Relaxed structures: Al0.5Ga0.5As0.3125P0.6875/Al0.25Ga0.75As0.375P0.625 on GaAs(001)

Each layer is strained to the substrate's lattice, and an alloy is one quasirandom cell.

A superlattice of the two layers (Al15As20Ga33P28), relaxed in r2SCAN:
96
Lattice="7.9917 0 0 0 7.9917 0 0 0 32.3481" pbc="T T T"
Ga 4.036 0.037 0.624
Ga 3.999 3.966 0.7
Ga 7.987 4.006 0.744
Al 7.944 7.985 0.67
P 2.013 3.999 2.034
P 5.977 4.002 2.036
As 2.011 7.99 2.004
P 5.973 7.987 1.994
Al 5.987 1.989 3.309
Ga 5.939 6.003 3.34
Ga 2.003 2.041 3.363
Ga 2.053 5.953 3.385
As 4.012 1.992 4.739
As 7.972 1.992 4.732
P 4.011 6 4.737
As 7.978 6 4.718
Ga 4.047 4.042 6.077
Al 7.94 4.002 6.106
Al 3.997 7.948 6.115
Al 7.99 7.986 6.14
As 2.005 4.001 7.44
P 5.987 4.004 7.448
P 2.003 7.985 7.439
P 5.988 7.985 7.443
Al 5.988 2.001 8.748
Al 2.005 1.953 8.794
Ga 1.999 6.035 8.798
Al 5.994 5.991 8.756
P 4.011 1.992 10.077
P 7.977 1.995 10.08
P 4.009 5.999 10.076
P 7.979 5.998 10.08
Ga -0.001 4.006 11.395
Ga 3.997 3.999 11.384
Ga 4.048 7.988 11.386
Al 7.941 7.983 11.39
P 2.006 4.003 12.703
P 5.987 4.005 12.706
As 2.003 7.981 12.732
P 5.99 7.978 12.749
Al 5.989 2.013 14.01
Ga 2.003 2.055 14.048
Ga 2.043 5.934 14.09
Ga 5.955 5.972 14.062
As 4.006 2.024 15.428
As 7.982 2.026 15.426
P 4.005 5.96 15.428
As 7.987 5.964 15.446
Ga 3.994 7.942 16.739
Ga 0.005 0.007 16.794
Ga 4.005 4.036 16.835
Ga 7.986 3.987 16.885
P 2.016 3.996 18.171
P 5.979 3.996 18.184
As 2.018 7.988 18.169
As 5.977 7.988 18.163
Al 2.048 2.043 19.532
Ga 5.94 2.04 19.536
Ga 1.999 5.945 19.518
Ga 5.993 5.948 19.521
As 0.001 2.009 20.895
P 3.994 2.013 20.897
As -0.001 5.982 20.923
As 3.996 5.981 20.918
Al -0.001 0.008 22.298
Ga 3.997 0.054 22.254
Ga 3.998 3.944 22.276
Al 7.991 3.988 22.317
P 2.012 0.015 23.592
P 5.978 0.015 23.59
P 2.012 3.981 23.597
P 5.979 3.982 23.594
Al 2.005 2.003 24.92
Ga 5.987 2.004 24.925
Ga 2.05 5.99 24.881
Ga 5.939 5.99 24.881
P 0.002 2.011 26.224
P 3.995 2.009 26.229
P 3.995 5.984 26.234
As 7.99 5.986 26.235
Ga 3.996 0.003 27.511
Ga -0.001 0.056 27.556
Ga 0.001 3.943 27.609
Ga 3.995 3.992 27.564
As 2.013 0.021 28.934
As 5.979 0.018 28.931
P 2.014 3.977 28.913
P 5.979 3.977 28.897
Ga 1.998 5.94 30.241
Ga 5.993 5.93 30.232
Al 2.05 2.054 30.311
Ga 5.939 2.062 30.298
As 4 5.969 31.636
As 7.986 5.968 31.641
P 4.002 2.031 31.665
As 7.986 2.025 31.661
